Relaxed surfaces of BaTa2O6 (P-31m)

Miller indices refer to the conventional cell with roughly a = 5.4 Å, c = 5.8 Å. A slab's termination, or an adsorbate's site, needn't be the most stable one. Unless it was free, the lattice is the bulk crystal's, which may come from another functional.

A (10-11) slab with H2O added as an adsorbate (6 Ba, 2 H, 37 O and 12 Ta atoms), relaxed in r2SCAN with the first 18 atoms held:
57
Lattice="2.6757 7.3296 0 -10.7027 0 0 0 0 25.1564" pbc="T T F"
O -7.463 2.949 6.571
O -2.141 2.959 6.568
O -6.448 0.204 6.71
O -1.098 0.218 6.7
O -6.343 6.919 7.33
O -0.989 6.92 7.331
Ta -7.882 1.398 7.377
Ta -2.537 1.401 7.374
Ba -5.445 4.312 7.786
Ba -0.12 4.31 7.797
O -9.64 1.908 8.087
O -4.291 1.902 8.103
Ta -10.615 0.132 8.19
Ta -5.261 0.125 8.199
O -8.575 5.694 8.791
O -3.204 5.682 8.797
O -6.862 1.395 8.933
O -1.508 1.41 8.924
O -10.111 0.115 10.173
O -4.729 0.088 10.182
O -6.424 4.578 10.222
O -1.064 4.537 10.27
Ta -8.055 5.697 10.746
Ta -2.665 5.673 10.756
O -9.084 3.953 11.03
O -3.751 3.962 10.985
Ba -8.042 1.456 11.348
Ba -2.679 1.486 11.31
O 1.026 6.314 11.624
O -4.281 6.316 11.651
Ta -5.369 4.608 11.864
Ta 0.005 4.573 11.931
O -5.957 2.859 12.45
O -6.97 5.738 12.371
O -1.627 5.68 12.431
O -0.607 2.811 12.493
O -3.833 1.573 13.727
O -9.21 1.493 13.774
O -4.868 4.62 13.847
O 0.562 4.546 13.863
Ta -5.437 2.83 14.427
O -6.416 1.068 14.478
Ta -0.088 2.789 14.468
O -1.085 1.025 14.618
Ba -7.78 5.985 14.934
Ba -2.692 5.966 14.859
Ta -8.136 1.569 15.3
Ta -2.834 1.571 15.296
O -7.02 3.344 15.347
O -1.684 3.358 15.332
O -4.253 2.794 15.927
O -9.613 2.71 15.977
O -8.396 0.005 16.143
O -3.311 0.039 16.141
H 0.421 6.178 16.815
O 1.203 5.605 16.99
H 0.892 4.695 17.052

A (10-11) slab with H2O added as an adsorbate (6 Ba, 2 H, 37 O and 12 Ta atoms), relaxed in r2SCAN with the first 18 atoms held:
57
Lattice="2.6757 7.3296 0 -10.7027 0 0 0 0 25.1564" pbc="T T F"
O -7.463 2.949 6.571
O -2.141 2.959 6.568
O -6.448 0.204 6.71
O -1.098 0.218 6.7
O -6.343 6.919 7.33
O -0.989 6.92 7.331
Ta -7.882 1.398 7.377
Ta -2.537 1.401 7.374
Ba -5.445 4.312 7.786
Ba -0.12 4.31 7.797
O -9.64 1.908 8.087
O -4.291 1.902 8.103
Ta -10.615 0.132 8.19
Ta -5.261 0.125 8.199
O -8.575 5.694 8.791
O -3.204 5.682 8.797
O -6.862 1.395 8.933
O -1.508 1.41 8.924
O -10.054 0.088 10.161
O -4.769 0.107 10.187
O -1.048 4.583 10.216
O -6.373 4.553 10.256
Ta -7.992 5.675 10.723
Ta -2.671 5.674 10.752
O -9.058 3.946 10.965
O -3.715 3.942 11.048
Ba -8.005 1.442 11.35
Ba -2.73 1.421 11.403
O 1.103 6.306 11.63
O -4.256 6.289 11.714
Ta 0.04 4.588 11.85
Ta -5.34 4.559 11.937
O -0.62 2.83 12.377
O -6.944 5.71 12.394
O -1.559 5.736 12.371
O -5.965 2.824 12.501
O -9.257 1.522 13.72
O -3.914 1.538 13.835
O 0.574 4.537 13.789
O -4.879 4.563 13.915
Ta -0.196 2.803 14.345
O -1.17 1.034 14.501
Ta -5.477 2.781 14.514
O -6.52 1.043 14.569
Ba -7.941 5.972 14.782
Ba -2.62 6.012 14.764
O -1.784 3.431 15.107
Ta -8.269 1.576 15.296
Ta -2.852 1.52 15.413
O -7.119 3.337 15.364
O -4.33 2.697 16.036
O 0.893 2.689 15.95
O -8.681 0.042 16.142
O -0.609 7.242 16.096
H -0.643 2.184 17.084
O -1.539 1.847 17.3
H -1.438 1.075 17.864

A (10-11) slab with H2O added as an adsorbate (6 Ba, 2 H, 37 O and 12 Ta atoms), relaxed in r2SCAN with the first 18 atoms held:
57
Lattice="2.6757 7.3296 0 -10.7027 0 0 0 0 25.1564" pbc="T T F"
O -7.463 2.949 6.571
O -2.141 2.959 6.568
O -6.448 0.204 6.71
O -1.098 0.218 6.7
O -6.343 6.919 7.33
O -0.989 6.92 7.331
Ta -7.882 1.398 7.377
Ta -2.537 1.401 7.374
Ba -5.445 4.312 7.786
Ba -0.12 4.31 7.797
O -9.64 1.908 8.087
O -4.291 1.902 8.103
Ta -10.615 0.132 8.19
Ta -5.261 0.125 8.199
O -8.575 5.694 8.791
O -3.204 5.682 8.797
O -6.862 1.395 8.933
O -1.508 1.41 8.924
O -10.108 0.114 10.172
O -4.732 0.089 10.182
O -6.422 4.577 10.223
O -1.063 4.539 10.268
Ta -8.053 5.698 10.745
Ta -2.664 5.673 10.755
O -9.082 3.954 11.034
O -3.749 3.962 10.988
Ba -2.686 1.486 11.31
Ba -8.037 1.455 11.354
O 1.027 6.317 11.619
O -4.279 6.315 11.654
Ta -5.368 4.607 11.865
Ta 0.007 4.578 11.931
O -6.968 5.74 12.369
O -1.624 5.686 12.426
O -0.616 2.815 12.49
O -5.954 2.858 12.45
O -3.84 1.563 13.728
O -9.219 1.503 13.778
O -4.872 4.62 13.853
O 0.553 4.552 13.86
Ta -5.44 2.831 14.432
O -6.432 1.076 14.473
Ta -0.104 2.794 14.46
O -1.088 1.023 14.618
Ba -7.765 5.998 14.931
Ba -2.69 5.979 14.851
Ta -8.144 1.588 15.304
Ta -2.841 1.555 15.296
O -1.698 3.359 15.321
O -7.02 3.353 15.353
O -4.259 2.777 15.931
O -9.627 2.735 15.976
O -3.327 0.021 16.128
O -8.41 0.031 16.156
H 0.42 6.055 16.805
H 0.94 4.569 16.89
O 1.211 5.497 16.953

A (10-11) slab with NH3 added as an adsorbate (6 Ba, 3 H, 1 N, 36 O and 12 Ta atoms), relaxed in r2SCAN with the first 18 atoms held:
58
Lattice="2.6757 7.3296 0 -10.7027 0 0 0 0 25.1564" pbc="T T F"
O -7.463 2.949 6.571
O -2.141 2.959 6.568
O -6.448 0.204 6.71
O -1.098 0.218 6.7
O -6.343 6.919 7.33
O -0.989 6.92 7.331
Ta -7.882 1.398 7.377
Ta -2.537 1.401 7.374
Ba -5.445 4.312 7.786
Ba -0.12 4.31 7.797
O -9.64 1.908 8.087
O -4.291 1.902 8.103
Ta -10.615 0.132 8.19
Ta -5.261 0.125 8.199
O -8.575 5.694 8.791
O -3.204 5.682 8.797
O -6.862 1.395 8.933
O -1.508 1.41 8.924
O -10.067 0.097 10.163
O -4.757 0.099 10.184
O -1.047 4.549 10.234
O -6.382 4.567 10.243
Ta -8.011 5.685 10.727
Ta -2.656 5.664 10.749
O -9.056 3.94 10.99
O -3.723 3.944 11.019
Ba -8 1.426 11.367
Ba -2.73 1.443 11.374
O 1.087 6.305 11.627
O -4.234 6.284 11.725
Ta -5.346 4.565 11.909
Ta 0.041 4.564 11.881
O -6.94 5.729 12.38
O -1.552 5.728 12.374
O -5.95 2.832 12.476
O -0.636 2.828 12.45
O -9.256 1.521 13.741
O -3.867 1.586 13.817
O 0.604 4.547 13.808
O -4.898 4.582 13.904
Ta -0.172 2.835 14.424
O -6.501 1.064 14.511
Ta -5.444 2.787 14.495
O -1.106 1.03 14.686
Ba -2.677 6.003 14.715
Ba -7.856 5.97 14.797
O -1.77 3.455 15.153
Ta -8.23 1.598 15.291
Ta -2.851 1.48 15.434
O -7.072 3.341 15.373
O -4.326 2.696 16.042
O 0.984 2.753 15.958
O -0.691 7.204 16.057
O -8.599 0.06 16.159
H -0.926 2.301 17.38
N -1.875 1.953 17.506
H -2.427 2.688 17.933
H -1.859 1.159 18.135

A (10-11) slab with NH3 added as an adsorbate (6 Ba, 3 H, 1 N, 36 O and 12 Ta atoms), relaxed in r2SCAN with the first 18 atoms held:
58
Lattice="2.6757 7.3296 0 -10.7027 0 0 0 0 25.1564" pbc="T T F"
O -7.463 2.949 6.571
O -2.141 2.959 6.568
O -6.448 0.204 6.71
O -1.098 0.218 6.7
O -6.343 6.919 7.33
O -0.989 6.92 7.331
Ta -7.882 1.398 7.377
Ta -2.537 1.401 7.374
Ba -5.445 4.312 7.786
Ba -0.12 4.31 7.797
O -9.64 1.908 8.087
O -4.291 1.902 8.103
Ta -10.615 0.132 8.19
Ta -5.261 0.125 8.199
O -8.575 5.694 8.791
O -3.204 5.682 8.797
O -6.862 1.395 8.933
O -1.508 1.41 8.924
O -10.105 0.109 10.169
O -4.714 0.078 10.179
O -6.395 4.606 10.213
O -1.027 4.54 10.26
Ta -2.609 5.643 10.735
Ta -8.051 5.689 10.728
O -9.067 3.946 11.012
O -3.713 3.959 10.984
Ba -8.042 1.428 11.342
Ba -2.707 1.459 11.414
O 1.059 6.308 11.646
O -4.24 6.3 11.666
Ta -5.331 4.646 11.847
Ta 0.044 4.559 11.961
O -5.898 2.81 12.328
O -6.957 5.734 12.365
O -1.574 5.685 12.422
O -0.632 2.815 12.505
O -9.231 1.425 13.727
O 0.682 4.486 13.835
O -4.952 4.563 13.829
O -3.713 1.798 13.926
O -6.452 1 14.228
Ta -5.399 2.667 14.226
Ta -0.115 2.755 14.473
O -1.059 0.962 14.721
Ba -7.74 5.909 14.835
Ba -2.757 5.882 14.804
Ta -8.119 1.533 15.223
O -1.653 3.407 15.271
O -6.922 3.187 15.371
Ta -2.687 1.42 15.683
O -9.571 2.66 15.935
O -0.772 7.161 15.985
O -4.348 2.731 16.051
O -5.623 7.277 16.075
H -4.73 2.946 16.904
N -2.035 1.701 17.551
H -1.497 2.503 17.849
H -2.245 1.102 18.336

A (10-11) slab with NH3 added as an adsorbate (6 Ba, 3 H, 1 N, 36 O and 12 Ta atoms), relaxed in r2SCAN with the first 18 atoms held:
58
Lattice="2.6757 7.3296 0 -10.7027 0 0 0 0 25.1564" pbc="T T F"
O -7.463 2.949 6.571
O -2.141 2.959 6.568
O -6.448 0.204 6.71
O -1.098 0.218 6.7
O -6.343 6.919 7.33
O -0.989 6.92 7.331
Ta -7.882 1.398 7.377
Ta -2.537 1.401 7.374
Ba -5.445 4.312 7.786
Ba -0.12 4.31 7.797
O -9.64 1.908 8.087
O -4.291 1.902 8.103
Ta -10.615 0.132 8.19
Ta -5.261 0.125 8.199
O -8.575 5.694 8.791
O -3.204 5.682 8.797
O -6.862 1.395 8.933
O -1.508 1.41 8.924
O -10.068 0.097 10.164
O -4.756 0.098 10.183
O -6.382 4.567 10.244
O -1.048 4.551 10.234
Ta -8.011 5.685 10.727
Ta -2.656 5.664 10.748
O -9.057 3.941 10.989
O -3.723 3.945 11.021
Ba -8.001 1.431 11.37
Ba -2.731 1.442 11.379
O 1.086 6.306 11.628
O -4.236 6.286 11.722
Ta -5.346 4.567 11.91
Ta 0.04 4.568 11.881
O -0.636 2.829 12.447
O -6.943 5.727 12.382
O -1.553 5.729 12.374
O -5.947 2.834 12.477
O -9.26 1.522 13.742
O -3.869 1.589 13.82
O 0.6 4.549 13.808
O -4.897 4.584 13.905
Ta -0.177 2.836 14.419
O -6.504 1.07 14.506
Ta -5.445 2.792 14.497
O -1.111 1.032 14.678
Ba -2.677 6.015 14.716
Ba -7.86 5.97 14.801
O -1.774 3.457 15.148
Ta -8.233 1.601 15.291
Ta -2.851 1.484 15.436
O -7.075 3.345 15.374
O -4.329 2.696 16.043
O 0.975 2.746 15.962
O -0.686 7.206 16.056
O -8.595 0.061 16.156
H -0.891 2.242 17.392
N -1.868 1.976 17.503
H -2.367 2.776 17.877
H -1.931 1.223 18.178

A (10-11) slab (6 Ba, 36 O and 12 Ta atoms), relaxed in r2SCAN with the first 18 atoms held:
54
Lattice="2.6757 7.3296 0 -10.7027 0 0 0 0 25.1564" pbc="T T F"
O -7.463 2.949 6.571
O -2.141 2.959 6.568
O -6.448 0.204 6.71
O -1.098 0.218 6.7
O -6.343 6.919 7.33
O -0.989 6.92 7.331
Ta -7.882 1.398 7.377
Ta -2.537 1.401 7.374
Ba -5.445 4.312 7.786
Ba -0.12 4.31 7.797
O -9.64 1.908 8.087
O -4.291 1.902 8.103
Ta -10.615 0.132 8.19
Ta -5.261 0.125 8.199
O -8.575 5.694 8.791
O -3.204 5.682 8.797
O -6.862 1.395 8.933
O -1.508 1.41 8.924
O -10.101 0.106 10.173
O -4.743 0.099 10.182
O -6.417 4.569 10.239
O -1.064 4.557 10.255
Ta -8.039 5.689 10.745
Ta -2.678 5.683 10.757
O -9.09 3.956 11.011
O -3.743 3.957 11.006
Ba -8.036 1.464 11.331
Ba -2.681 1.472 11.323
O -4.293 6.314 11.649
O 1.054 6.314 11.645
Ta -5.359 4.588 11.893
Ta -0.001 4.581 11.907
O -6.972 5.717 12.395
O -1.619 5.706 12.41
O -5.974 2.844 12.468
O -0.621 2.838 12.479
O -9.214 1.533 13.726
O -3.859 1.549 13.717
O -4.835 4.588 13.855
O 0.532 4.577 13.862
O -6.43 1.042 14.545
Ta -5.459 2.818 14.451
Ta -0.107 2.81 14.463
O -1.082 1.037 14.561
Ba -7.929 5.965 14.852
Ba -2.604 5.96 14.862
Ta -8.183 1.542 15.275
Ta -2.84 1.545 15.274
O -7.057 3.354 15.316
O -1.704 3.354 15.322
O -4.276 2.736 15.943
O -9.624 2.721 15.953
O -5.901 7.311 16.079
O -0.582 7.322 16.077

A (0001) slab (8 Ba, 48 O and 16 Ta atoms), relaxed in r2SCAN+rVV10 with the first 22 atoms held:
72
Lattice="5.3419 0 0 0 9.2524 0 0 0 38.2687" pbc="T T F"
Ta 2.671 1.542 16.326
Ta 0 3.084 16.326
Ta 0 6.168 16.326
Ta 2.671 7.71 16.326
O 3.228 0 17.446
O 1.057 1.831 17.446
O 3.728 2.796 17.446
O 0.557 4.626 17.446
O 3.728 6.457 17.446
O 1.057 7.422 17.446
Ba 0 0 19.134
Ba 2.671 4.626 19.134
O 2.114 0 20.823
O 4.285 1.831 20.823
O 1.614 2.796 20.823
O 4.785 4.626 20.823
O 1.614 6.457 20.823
O 4.285 7.422 20.823
Ta 2.671 1.542 21.943
Ta 0 3.084 21.943
Ta 0 6.168 21.943
Ta 2.671 7.71 21.943
Ba 0.106 0 8.363
O 1.538 2.599 9.517
O 4.806 4.626 9.535
O 1.538 6.654 9.517
O 2.212 0 9.591
O 4.283 1.763 9.611
O 4.283 7.49 9.611
Ta 0.015 3.115 10.611
Ta 0.015 6.137 10.611
Ta 2.648 1.571 10.783
Ta 2.648 7.681 10.783
O 0.638 4.626 11.74
O 3.731 2.853 11.773
O 3.731 6.399 11.773
O 3.163 0 11.885
O 1.054 1.884 11.868
O 1.054 7.369 11.868
Ba 0.024 0 13.524
Ba 2.645 4.626 13.507
O 2.111 0 15.208
O 4.286 1.827 15.206
O 1.614 2.794 15.206
O 4.787 4.626 15.204
O 1.614 6.459 15.206
O 4.286 7.425 15.206
O 3.226 0 23.065
O 1.057 1.833 23.063
O 3.727 2.799 23.063
O 0.56 4.626 23.061
O 3.727 6.454 23.063
O 1.057 7.42 23.063
Ba 2.647 4.626 24.745
Ba 0.026 0 24.762
O 1.617 2.742 26.4
O 4.85 4.626 26.383
O 1.617 6.51 26.4
O 2.033 0 26.529
O 4.281 1.773 26.496
O 4.281 7.479 26.496
Ta 0.023 3.055 27.485
Ta 0.023 6.197 27.485
Ta 2.656 1.511 27.658
Ta 2.656 7.741 27.658
O 3.207 0 28.733
O 3.73 2.863 28.658
O 0.459 4.626 28.678
O 3.73 6.389 28.658
O 1.133 2.027 28.751
O 1.133 7.225 28.751
Ba 2.564 4.626 29.906

A (10-11) slab (5 Ba, 30 O and 10 Ta atoms), relaxed in r2SCAN+rVV10 with the first 17 atoms held:
45
Lattice="5.3419 0 0 2.6709 7.277 0 0 0 32.2528" pbc="T T F"
O 6.399 6.205 12.895
Ta 5.342 4.543 13.151
O 4.785 2.698 13.629
O 3.728 5.591 13.64
O 1.614 1.535 15.042
O 5.899 4.427 15.053
Ta 5.342 2.583 15.531
O 4.285 0.921 15.787
Ba 2.671 5.731 16.126
O 3.728 3.264 16.466
Ta 2.671 1.602 16.722
O 1.057 2.65 17.211
O 4.785 7.034 17.2
O 3.228 1.486 18.624
O 6.956 5.871 18.613
Ta 5.342 6.919 19.102
O 4.285 5.257 19.358
O 3.186 2.94 7.85
O 4.231 0.205 7.976
O 4.34 6.865 8.591
Ta 2.796 1.382 8.66
Ba 5.248 4.272 9.018
O 1.044 1.886 9.392
Ta 0.074 0.121 9.47
O 2.124 5.602 10.026
O 3.822 1.371 10.212
O 0.589 0.049 11.437
O 4.29 4.484 11.464
Ta 2.672 5.544 11.957
O 1.606 3.866 12.213
Ba 2.619 1.387 12.602
Ba 5.394 2.798 19.651
O 1.065 0.319 20.04
Ta 2.669 5.918 20.296
O 2.082 4.136 20.816
O 6.394 6.978 20.789
O 4.19 2.813 22.04
O 3.218 5.86 22.227
Ta 2.597 4.064 22.783
O 1.627 2.298 22.861
Ba 5.435 7.189 23.235
Ta 5.217 2.803 23.593
O 6.344 4.597 23.662
O 3.782 3.98 24.277
O 4.827 1.245 24.403

A (10-12) slab (16 Ba, 96 O and 32 Ta atoms), relaxed in r2SCAN+rVV10 with the first 54 atoms held:
144
Lattice="10.6837 0 0 0 10.824 0 0 0 35.021" pbc="T T F"
O 2.114 3.791 14.152
O 7.456 3.791 14.152
Ta 2.671 5.691 14.309
Ta 8.013 5.691 14.309
O 3.728 7.343 14.616
O 9.07 7.343 14.616
O 4.285 2.226 15.102
O 9.627 2.226 15.102
O 1.057 6.519 15.117
O 6.399 6.519 15.117
Ba 2.671 9.785 15.11
Ba 8.013 9.785 15.11
O 1.614 1.402 15.603
O 6.956 1.402 15.603
Ta 2.671 3.054 15.91
Ta 8.013 3.054 15.91
O 3.228 4.954 16.067
O 8.57 4.954 16.067
O 4.785 10.661 16.553
O 10.127 10.661 16.553
Ta 0 1.736 16.71
Ta 5.342 1.736 16.71
O 1.057 3.389 17.017
O 6.399 3.389 17.017
O 3.728 2.564 17.518
O 9.07 2.564 17.518
Ba 0 5.83 17.51
Ba 5.342 5.83 17.51
O 1.614 9.096 17.503
O 6.956 9.096 17.503
O 4.285 8.271 18.004
O 9.627 8.271 18.004
Ta 0 9.924 18.311
Ta 5.342 9.924 18.311
O 0.557 0.999 18.468
O 5.899 0.999 18.468
O 2.114 6.706 18.954
O 7.456 6.706 18.954
Ta 2.671 8.606 19.111
Ta 8.013 8.606 19.111
O 3.728 10.258 19.418
O 9.07 10.258 19.418
Ba 2.671 1.876 19.911
Ba 8.013 1.876 19.911
O 4.285 5.142 19.904
O 9.627 5.142 19.904
O 1.057 9.434 19.919
O 6.399 9.434 19.919
O 1.614 4.317 20.405
O 6.956 4.317 20.405
Ta 2.671 5.969 20.712
Ta 8.013 5.969 20.712
O 3.228 7.869 20.869
O 8.57 7.869 20.869
Ba 10.538 0.515 8.15
O 1.49 3.238 8.077
O 6.902 3.519 8.061
O 4.22 2.792 8.276
O 9.62 2.834 8.302
O 0.654 5.983 8.765
O 5.451 6.03 8.794
Ta 5.359 4.246 9.054
Ta 0.169 4.285 9.106
O 7.795 0.986 9.205
O 2.046 0.859 9.348
Ta 2.752 2.725 9.458
Ta 8.055 2.914 9.453
O 9.138 4.526 10.031
O 3.751 4.313 10.196
O 9.671 10.165 10.223
Ba 2.806 6.814 10.285
O 4.199 9.885 10.27
Ba 7.736 6.772 10.373
O 6.511 3.824 10.514
O 1.198 3.669 10.552
O 1.563 9.216 10.755
O 7.038 9.309 10.757
Ta 8.027 0.225 11.033
Ta 2.7 0.037 11.092
O 3.378 1.859 11.167
O 8.539 2.108 11.272
O 4.919 7.651 11.691
O 10.005 7.736 11.764
Ta 5.374 9.597 11.778
Ta 10.667 9.599 11.854
O 6.335 0.513 11.997
O 1.088 0.407 12.183
O 9.065 10.533 12.625
Ba 5.279 2.906 12.714
O 1.64 6.241 12.688
O 6.966 6.171 12.718
O 3.756 10.398 12.684
Ba 10.633 2.83 12.767
O 9.648 5.332 13.239
O 4.291 5.369 13.219
Ta 5.345 7.031 13.531
Ta 10.678 7.002 13.494
O 0.537 8.904 13.634
O 5.907 8.919 13.604
O 10.118 2.741 21.417
O 4.805 2.757 21.387
Ta 10.68 4.629 21.49
Ta 5.347 4.658 21.527
O 1.051 6.291 21.802
O 6.378 6.329 21.782
O 1.586 1.262 22.337
O 3.702 5.42 22.333
O 9.06 5.489 22.303
Ba 0.063 8.755 22.307
Ba 5.393 8.83 22.253
O 6.961 1.127 22.396
O 4.254 0.429 22.838
O 9.691 0.323 23.024
Ta 5.359 2.061 23.167
Ta 10.652 2.063 23.243
O 6.021 3.924 23.257
O 0.423 4.009 23.33
O 7.487 9.552 23.749
Ta 2.642 0.799 23.929
O 1.964 9.801 23.854
Ta 7.998 0.612 23.988
O 3.779 2.445 24.266
O 8.988 2.351 24.264
O 9.515 7.836 24.507
O 4.144 7.991 24.469
Ba 8.29 4.888 24.648
Ba 2.536 4.846 24.736
O 6.354 1.495 24.798
O 1.143 1.775 24.751
O 1.591 7.348 24.825
O 6.888 7.135 24.99
Ta 7.971 8.746 25.568
Ta 2.59 8.935 25.563
O 3.296 10.801 25.673
O 8.23 10.674 25.816
Ta 5.173 7.375 25.915
Ta 10.667 7.415 25.967
O 10.575 5.63 26.227
O 4.687 5.677 26.256
O 6.406 8.826 26.719
O 1.122 8.868 26.745
Ba 5.488 0.321 26.871
O 3.851 8.422 26.944
O 9.124 8.141 26.96

A (11-22) slab (9 Ba, 54 O and 18 Ta atoms), relaxed in r2SCAN+rVV10 with the first 27 atoms held:
81
Lattice="7.7517 0 0 0 9.2524 0 0 0 32.02" pbc="T T F"
O 2.841 4.626 13.706
O 0.106 1.831 14.08
O 3.186 1.831 14.069
Ta 1.646 3.084 14.075
Ba 5.522 4.626 14.075
Ta 1.646 6.168 14.075
O 0.106 7.422 14.08
O 3.186 7.422 14.069
O 0.451 4.626 14.443
O 4.682 0 15.642
Ba 7.362 0 16.01
Ta 3.487 1.542 16.01
O 1.947 2.796 16.016
O 5.027 2.796 16.004
O 1.947 6.457 16.016
O 5.027 6.457 16.004
Ta 3.487 7.71 16.01
O 2.291 0 16.378
O 6.523 4.626 17.577
O 6.867 1.831 17.94
Ta 5.327 3.084 17.945
Ba 1.451 4.626 17.945
Ta 5.327 6.168 17.945
O 6.867 7.422 17.94
O 3.787 1.831 17.951
O 3.787 7.422 17.951
O 4.132 4.626 18.314
O 4.297 0 7.486
O 2.217 2.429 8.112
O 2.217 6.823 8.112
O 5.332 2.583 8.31
O 5.332 6.67 8.31
Ba 0.339 0 8.529
Ta 3.698 1.526 8.571
Ta 3.698 7.726 8.571
O 2.744 0 9.44
O 6.978 4.626 9.821
Ta 5.767 3.091 10.13
Ba 1.897 4.626 10.105
Ta 5.767 6.162 10.13
O 7.268 1.775 10.177
O 7.268 7.477 10.177
O 4.128 1.971 10.412
O 4.554 4.626 10.417
O 4.128 7.282 10.412
O 0.97 0 11.775
O 1.331 2.81 12.127
O 6.068 2.846 12.099
O 1.331 6.442 12.127
O 6.068 6.406 12.099
Ba 3.629 0 12.156
Ta 7.539 1.55 12.156
Ta 7.539 7.703 12.156
O 6.34 0 12.518
O 0.633 0 19.502
Ba 3.344 0 19.864
Ta 7.186 1.55 19.864
O 0.905 2.846 19.922
O 5.642 2.81 19.893
O 0.905 6.406 19.922
O 5.642 6.442 19.893
Ta 7.186 7.703 19.864
O 6.003 0 20.245
O 2.845 1.971 21.608
O 2.419 4.626 21.603
O 2.845 7.282 21.608
O 7.457 1.775 21.843
O 7.457 7.477 21.843
Ta 1.206 3.091 21.89
Ba 5.076 4.626 21.915
Ta 1.206 6.162 21.89
O 7.747 4.626 22.199
O 4.229 0 22.581
Ta 3.275 1.526 23.449
Ta 3.275 7.726 23.449
Ba 6.634 0 23.491
O 1.641 2.583 23.71
O 1.641 6.67 23.71
O 4.756 2.429 23.908
O 4.756 6.823 23.908
O 2.676 0 24.534
